Relaxed structures: Pnma GeSe(100) on P21/c La2SiO5(100)

6 cells of GeSe(100) on 2 of La2SiO5(100), with [010] along [010]; the film is strained by +2.3% and −0.9% in the plane and −0.3% along its normal. The learned potential PET-MAD placed the film on the substrate, for up to three pairs of terminations. DFT then relaxed up to 6 Å on each side of the interface, with the rest of the substrate held and the rest of the film rigid, and the same atoms of each slab alone.

The strained slab of Pnma GeSe(100) alone (60 Ge and 60 Se atoms), relaxed in r2SCAN+rVV10:
120
Lattice="0 7.5015 0 -14.0234 0 0 0 0 38.4" pbc="T T F"
Ge -11.978 1.823 6.918
Ge -7.303 1.822 6.918
Ge -2.628 1.823 6.917
Ge -11.978 5.573 6.918
Ge -7.303 5.572 6.918
Ge -2.628 5.573 6.918
Se -10.259 3.698 7.135
Se -5.585 3.697 7.134
Se -0.91 3.698 7.135
Se -10.26 7.449 7.135
Se -5.585 7.448 7.134
Se -0.911 7.449 7.135
Se -12.586 1.822 9.381
Se -7.911 1.821 9.381
Se -3.237 1.821 9.38
Se -12.586 5.573 9.381
Se -7.911 5.572 9.381
Se -3.236 5.572 9.38
Ge -9.633 3.697 9.614
Ge -4.958 3.696 9.613
Ge -0.284 3.697 9.614
Ge -9.633 7.448 9.614
Ge -4.959 7.447 9.614
Ge -0.285 7.448 9.614
Ge -10.761 1.822 12.38
Ge -6.086 1.822 12.38
Ge -1.412 1.822 12.38
Ge -10.761 5.573 12.38
Ge -6.086 5.573 12.38
Ge -1.412 5.573 12.38
Se -12.467 3.691 12.663
Se -7.793 3.691 12.663
Se -3.119 3.691 12.663
Se -12.467 7.442 12.663
Se -7.793 7.442 12.663
Se -3.119 7.442 12.663
Se -10.135 1.817 14.871
Se -5.46 1.817 14.871
Se -0.786 1.817 14.871
Se -10.135 5.568 14.871
Se -5.46 5.568 14.871
Se -0.786 5.568 14.871
Ge -13.104 3.697 15.152
Ge -8.429 3.697 15.152
Ge -3.755 3.697 15.152
Ge -13.104 7.448 15.152
Ge -8.429 7.448 15.152
Ge -3.755 7.448 15.152
Ge -11.956 1.807 17.817
Ge -7.281 1.807 17.817
Ge -2.607 1.807 17.817
Ge -11.956 5.558 17.817
Ge -7.281 5.558 17.817
Ge -2.607 5.558 17.817
Se -10.251 3.689 18.099
Se -5.577 3.689 18.099
Se -0.902 3.689 18.099
Se -10.251 7.439 18.099
Se -5.577 7.439 18.099
Se -0.902 7.439 18.099
Se -12.586 1.812 20.306
Se -7.912 1.812 20.306
Se -3.238 1.812 20.306
Se -12.586 5.563 20.306
Se -7.912 5.563 20.306
Se -3.238 5.563 20.306
Ge -9.618 3.681 20.586
Ge -4.943 3.681 20.586
Ge -0.269 3.681 20.586
Ge -9.618 7.432 20.586
Ge -4.943 7.432 20.586
Ge -0.269 7.432 20.586
Ge -10.761 1.822 23.252
Ge -6.086 1.822 23.252
Ge -1.412 1.822 23.252
Ge -10.761 5.573 23.252
Ge -6.086 5.573 23.252
Ge -1.412 5.573 23.252
Se -12.467 3.691 23.534
Se -7.793 3.691 23.534
Se -3.119 3.691 23.534
Se -12.467 7.442 23.534
Se -7.793 7.442 23.534
Se -3.119 7.442 23.534
Se -10.135 1.817 25.742
Se -5.46 1.817 25.742
Se -0.786 1.817 25.742
Se -10.135 5.568 25.742
Se -5.46 5.568 25.742
Se -0.786 5.568 25.742
Ge -13.104 3.697 26.023
Ge -8.429 3.697 26.023
Ge -3.755 3.697 26.023
Ge -13.104 7.448 26.023
Ge -8.429 7.448 26.023
Ge -3.755 7.448 26.023
Ge -11.97 1.824 28.808
Ge -7.296 1.824 28.808
Ge -2.621 1.824 28.808
Ge -11.97 5.575 28.808
Ge -7.296 5.575 28.808
Ge -2.621 5.575 28.808
Se -10.253 3.698 29.042
Se -5.579 3.698 29.042
Se -0.904 3.698 29.042
Se -10.253 7.449 29.042
Se -5.579 7.449 29.042
Se -0.904 7.449 29.042
Se -12.603 1.822 31.275
Se -7.929 1.822 31.275
Se -3.254 1.822 31.275
Se -12.603 5.572 31.275
Se -7.929 5.572 31.275
Se -3.254 5.572 31.275
Ge -9.648 3.697 31.507
Ge -4.974 3.697 31.507
Ge -0.299 3.697 31.507
Ge -9.648 7.447 31.507
Ge -4.974 7.447 31.507
Ge -0.299 7.447 31.507
